Relaxed crystal structures

CuAlTeSe (Cc), relaxed in r2SCAN+rVV10:
{"group": "Cc", "cell": {"a": 8.191, "b": 8.186, "c": 7.011, "beta": 124.99}, "sites": [["Cu", "4a", 0, 0.1378, 0], ["Al", "4a", 0.025, 0.3869, 0.499], ["Te", "4a", 0.1354, 0.1213, 0.7499], ["Se", "4a", 0.1394, 0.3753, 0.2492]]}

Cu2ZnSiSe4 (I-4), relaxed in r2SCAN+rVV10:
{"group": "I-4", "cell": {"a": 5.535, "c": 10.892}, "sites": [["Cu", "2a", 0, 0, 0], ["Cu", "2c", 0, 0.5, 0.25], ["Zn", "2d", 0, 0.5, 0.75], ["Si", "2b", 0, 0, 0.5], ["Se", "8g", 0.2546, 0.2627, 0.1211]]}

CuAlTeSe (I212121), relaxed in r2SCAN+rVV10:
{"group": "I2_12_12_1", "cell": {"a": 5.808, "b": 5.805, "c": 11.453}, "sites": [["Cu", "4c", 0, 0.25, 0.1133], ["Al", "4c", 0, 0.25, 0.6159], ["Te", "4a", 0.2399, 0, 0.25], ["Se", "4b", 0.25, 0.5042, 0]]}
